Relaxed structures from a DFT study of Al(C2H5)Cl adsorbed on Al/Ni-terminated NiAl(110)

They can include metastable forms and reference structures, such as a clean host or a free molecule. Learned potentials proposed many of the starting structures, and made any amorphous part.

A slab (Al33C2ClH5Ni32), relaxed in rev-vdW-DF2 with the first 32 atoms held:
73
Lattice="9.9787 0 0 -3.3262 9.408 0 0 0 25" pbc="T T F"
Ni 0 0 6
Al 2.495 0 6
Ni 4.989 0 6
Al 7.484 0 6
Al -0.832 2.352 6
Ni 1.663 2.352 6
Al 4.158 2.352 6
Ni 6.652 2.352 6
Ni -1.663 4.704 6
Al 0.832 4.704 6
Ni 3.326 4.704 6
Al 5.821 4.704 6
Al -2.495 7.056 6
Ni 0 7.056 6
Al 2.495 7.056 6
Ni 4.989 7.056 6
Al 0.832 1.176 8.037
Ni 3.326 1.176 8.037
Al 5.821 1.176 8.037
Ni 8.316 1.176 8.037
Ni 0 3.528 8.037
Al 2.495 3.528 8.037
Ni 4.989 3.528 8.037
Al 7.484 3.528 8.037
Al -0.832 5.88 8.037
Ni 1.663 5.88 8.037
Al 4.158 5.88 8.037
Ni 6.653 5.88 8.037
Ni -1.663 8.232 8.037
Al 0.832 8.232 8.037
Ni 3.326 8.232 8.037
Al 5.821 8.232 8.037
Al 2.491 0.001 10.034
Al 7.481 0.005 10.038
Ni 1.669 2.349 10.028
Ni 6.642 2.351 10.034
Ni -1.665 4.716 10.035
Al 0.826 4.705 10.039
Ni 3.325 4.693 10.033
Ni 5 7.061 10.033
Ni -3.321 9.403 10.03
Al 4.156 2.349 10.071
Al 9.131 2.364 10.051
Al 5.818 4.706 10.068
Al 2.505 7.049 10.061
Al -2.492 7.059 10.072
Ni 0.003 7.079 10.068
Ni 1.642 9.396 10.068
Ni 3.269 1.126 12.014
Ni 8.279 1.176 11.968
Ni 4.981 3.53 11.994
Ni -0.012 3.563 11.969
Ni 1.659 5.836 11.956
Ni 6.648 5.887 11.994
Ni -1.636 8.302 12.023
Ni 3.367 8.252 11.956
Al 0.76 1.228 12.083
Al 5.795 1.185 12.161
Al 2.493 3.505 12.174
Al 7.473 3.536 12.162
Al -0.847 5.902 12.163
Al 4.155 5.882 12.159
Al 5.841 8.242 12.175
Al 0.909 8.178 12.258
Al 2.439 0.03 14.066
Cl 0.883 8.223 14.8
H 0.493 1.096 15.332
H 2.322 2.865 15.449
C 1.524 0.826 15.623
C 2.259 2.051 16.19
H 1.432 0.037 16.391
H 3.289 1.807 16.493
H 1.744 2.459 17.074

A slab (Al33C2ClH5Ni32), relaxed in rev-vdW-DF2 with the first 32 atoms held:
73
Lattice="9.9787 0 0 -3.3262 9.408 0 0 0 25" pbc="T T F"
Ni 0 0 6
Al 2.495 0 6
Ni 4.989 0 6
Al 7.484 0 6
Al -0.832 2.352 6
Ni 1.663 2.352 6
Al 4.158 2.352 6
Ni 6.652 2.352 6
Ni -1.663 4.704 6
Al 0.832 4.704 6
Ni 3.326 4.704 6
Al 5.821 4.704 6
Al -2.495 7.056 6
Ni 0 7.056 6
Al 2.495 7.056 6
Ni 4.989 7.056 6
Al 0.832 1.176 8.037
Ni 3.326 1.176 8.037
Al 5.821 1.176 8.037
Ni 8.316 1.176 8.037
Ni 0 3.528 8.037
Al 2.495 3.528 8.037
Ni 4.989 3.528 8.037
Al 7.484 3.528 8.037
Al -0.832 5.88 8.037
Ni 1.663 5.88 8.037
Al 4.158 5.88 8.037
Ni 6.653 5.88 8.037
Ni -1.663 8.232 8.037
Al 0.832 8.232 8.037
Ni 3.326 8.232 8.037
Al 5.821 8.232 8.037
Ni 4.991 0.012 10.032
Al 7.49 -0.001 10.036
Ni 1.677 2.353 10.033
Ni 6.647 2.354 10.029
Al 0.835 4.698 10.036
Al 5.824 4.702 10.039
Ni 8.312 4.709 10.029
Ni -0.011 7.051 10.032
Ni -3.322 9.395 10.032
Al -0.814 2.34 10.051
Al 4.162 2.357 10.074
Ni 3.348 4.715 10.07
Ni 4.986 7.032 10.07
Al 2.484 7.064 10.061
Al 7.481 7.051 10.074
Al -0.828 9.405 10.068
Ni 8.326 1.139 11.967
Ni 3.335 1.172 11.994
Ni 0.038 3.531 11.967
Ni 5.052 3.576 12.029
Ni 6.628 5.806 12.028
Ni 1.62 5.856 11.952
Ni -1.657 8.225 11.994
Ni 3.334 8.281 11.952
Al 7.555 3.478 12.08
Al 0.843 1.168 12.16
Al 5.822 1.197 12.174
Al 2.522 3.517 12.162
Al -0.851 5.872 12.174
Al 0.837 8.229 12.156
Al 5.84 8.21 12.161
Al 4.08 5.935 12.254
Al 5.858 4.678 14.081
Cl 4.078 5.937 14.76
H 7.766 2.251 15.123
H -1.194 3.697 15.118
C 7.965 3.194 15.657
C 6.716 4.074 15.753
H 5.92 3.56 16.321
H 6.933 4.998 16.319
H 8.352 2.926 16.654

A slab (Al33C2ClH5Ni32), relaxed in rev-vdW-DF2 with the first 32 atoms held:
73
Lattice="9.9787 0 0 -3.3262 9.408 0 0 0 25" pbc="T T F"
Ni 0 0 6
Al 2.495 0 6
Ni 4.989 0 6
Al 7.484 0 6
Al -0.832 2.352 6
Ni 1.663 2.352 6
Al 4.158 2.352 6
Ni 6.652 2.352 6
Ni -1.663 4.704 6
Al 0.832 4.704 6
Ni 3.326 4.704 6
Al 5.821 4.704 6
Al -2.495 7.056 6
Ni 0 7.056 6
Al 2.495 7.056 6
Ni 4.989 7.056 6
Al 0.832 1.176 8.037
Ni 3.326 1.176 8.037
Al 5.821 1.176 8.037
Ni 8.316 1.176 8.037
Ni 0 3.528 8.037
Al 2.495 3.528 8.037
Ni 4.989 3.528 8.037
Al 7.484 3.528 8.037
Al -0.832 5.88 8.037
Ni 1.663 5.88 8.037
Al 4.158 5.88 8.037
Ni 6.653 5.88 8.037
Ni -1.663 8.232 8.037
Al 0.832 8.232 8.037
Ni 3.326 8.232 8.037
Al 5.821 8.232 8.037
Al 2.491 0 10.035
Al 7.482 0.005 10.038
Ni 1.669 2.349 10.028
Ni 6.642 2.351 10.034
Ni -1.665 4.716 10.035
Al 0.826 4.705 10.039
Ni 3.325 4.693 10.033
Ni 5 7.061 10.033
Ni -3.322 9.403 10.03
Al 4.156 2.349 10.07
Al 9.131 2.364 10.051
Al 5.818 4.706 10.068
Al 2.505 7.048 10.061
Al -2.492 7.059 10.072
Ni 0.003 7.079 10.068
Ni 1.642 9.396 10.067
Ni 3.269 1.127 12.013
Ni 8.279 1.176 11.969
Ni 4.981 3.53 11.994
Ni -0.012 3.563 11.969
Ni 1.658 5.836 11.956
Ni 6.647 5.887 11.994
Ni -1.636 8.303 12.024
Ni 3.367 8.252 11.955
Al 0.76 1.228 12.084
Al 5.795 1.185 12.161
Al 2.493 3.505 12.174
Al 7.473 3.536 12.162
Al -0.848 5.902 12.163
Al 4.154 5.882 12.159
Al 5.841 8.242 12.175
Al 0.909 8.178 12.257
Al 2.443 0.03 14.065
Cl 0.885 8.22 14.799
H 0.538 1.171 15.328
H 2.469 2.822 15.517
C 1.545 0.832 15.628
C 2.344 1.996 16.236
H 1.394 0.031 16.373
H 3.353 1.681 16.548
H 1.842 2.412 17.124

A slab (Al33C2ClH5Ni32), relaxed in rev-vdW-DF2 with the first 32 atoms held:
73
Lattice="9.9787 0 0 -3.3262 9.408 0 0 0 25" pbc="T T F"
Ni 0 0 6
Al 2.495 0 6
Ni 4.989 0 6
Al 7.484 0 6
Al -0.832 2.352 6
Ni 1.663 2.352 6
Al 4.158 2.352 6
Ni 6.652 2.352 6
Ni -1.663 4.704 6
Al 0.832 4.704 6
Ni 3.326 4.704 6
Al 5.821 4.704 6
Al -2.495 7.056 6
Ni 0 7.056 6
Al 2.495 7.056 6
Ni 4.989 7.056 6
Al 0.832 1.176 8.037
Ni 3.326 1.176 8.037
Al 5.821 1.176 8.037
Ni 8.316 1.176 8.037
Ni 0 3.528 8.037
Al 2.495 3.528 8.037
Ni 4.989 3.528 8.037
Al 7.484 3.528 8.037
Al -0.832 5.88 8.037
Ni 1.663 5.88 8.037
Al 4.158 5.88 8.037
Ni 6.653 5.88 8.037
Ni -1.663 8.232 8.037
Al 0.832 8.232 8.037
Ni 3.326 8.232 8.037
Al 5.821 8.232 8.037
Ni 9.965 -0.001 10.032
Ni 6.651 2.34 10.032
Ni 1.659 2.365 10.033
Al 4.152 2.353 10.036
Ni -1.652 4.709 10.032
Al -2.498 7.062 10.036
Ni 0.004 7.051 10.029
Al 2.491 7.058 10.039
Ni 1.669 9.406 10.029
Al 2.477 0.012 10.051
Al 9.143 2.355 10.068
Al 0.835 4.709 10.074
Ni 3.329 4.728 10.07
Al 5.832 4.697 10.061
Ni 4.968 7.045 10.07
Al 4.154 9.404 10.074
Ni 3.316 1.213 11.967
Ni 8.307 1.18 11.994
Ni -0.006 3.535 11.994
Ni 4.981 3.479 11.953
Ni 6.696 5.904 11.952
Ni 1.687 5.954 12.029
Ni -1.701 8.229 11.967
Ni 3.264 8.184 12.028
Al 0.761 8.282 12.08
Al 0.821 1.184 12.16
Al 5.82 1.155 12.174
Al 2.475 3.55 12.162
Al 7.479 3.531 12.156
Al -0.812 5.888 12.174
Al 5.794 8.243 12.161
Al 4.236 5.825 12.254
Al 2.458 7.082 14.081
Cl 4.238 5.823 14.761
H 3.875 0.101 15.117
H -0.469 8.062 15.122
C 0.351 8.568 15.657
C 1.602 7.69 15.753
H 1.387 6.767 16.323
H 2.399 8.207 16.318
H -0.032 8.841 16.653

A slab (Al33C2ClH5Ni32), relaxed in rev-vdW-DF2 with the first 32 atoms held:
73
Lattice="9.9787 0 0 -3.3262 9.408 0 0 0 25" pbc="T T F"
Ni 0 0 6
Al 2.495 0 6
Ni 4.989 0 6
Al 7.484 0 6
Al -0.832 2.352 6
Ni 1.663 2.352 6
Al 4.158 2.352 6
Ni 6.652 2.352 6
Ni -1.663 4.704 6
Al 0.832 4.704 6
Ni 3.326 4.704 6
Al 5.821 4.704 6
Al -2.495 7.056 6
Ni 0 7.056 6
Al 2.495 7.056 6
Ni 4.989 7.056 6
Al 0.832 1.176 8.037
Ni 3.326 1.176 8.037
Al 5.821 1.176 8.037
Ni 8.316 1.176 8.037
Ni 0 3.528 8.037
Al 2.495 3.528 8.037
Ni 4.989 3.528 8.037
Al 7.484 3.528 8.037
Al -0.832 5.88 8.037
Ni 1.663 5.88 8.037
Al 4.158 5.88 8.037
Ni 6.653 5.88 8.037
Ni -1.663 8.232 8.037
Al 0.832 8.232 8.037
Ni 3.326 8.232 8.037
Al 5.821 8.232 8.037
Ni 4.99 0.012 10.033
Al 7.489 -0.001 10.038
Ni 1.675 2.354 10.035
Ni 6.646 2.355 10.03
Al 0.834 4.699 10.038
Al 5.822 4.701 10.035
Ni 8.311 4.709 10.028
Ni -0.01 7.051 10.033
Ni 6.655 9.398 10.034
Al -0.815 2.341 10.051
Al 4.16 2.356 10.072
Ni 3.347 4.715 10.068
Ni 4.985 7.032 10.068
Al 2.484 7.064 10.061
Al 7.481 7.054 10.071
Al -0.828 9.406 10.068
Ni 8.327 1.142 11.968
Ni 3.334 1.174 11.994
Ni 0.036 3.529 11.969
Ni 5.046 3.577 12.023
Ni 6.624 5.809 12.014
Ni 1.622 5.861 11.956
Ni -1.658 8.225 11.994
Ni 3.331 8.277 11.955
Al 7.556 3.478 12.084
Al 0.842 1.168 12.162
Al 5.823 1.198 12.176
Al 2.521 3.521 12.163
Al -0.853 5.87 12.174
Al 0.835 8.23 12.159
Al 5.838 8.211 12.161
Al 4.081 5.935 12.257
Al 5.864 4.662 14.066
Cl 4.126 5.925 14.798
H 7.572 3.244 15.329
H -1.506 5.619 15.548
C 6.912 4.076 15.631
C 7.733 5.214 16.258
H 6.202 3.657 16.367
H 7.094 6.053 16.574
H -1.69 4.872 17.145
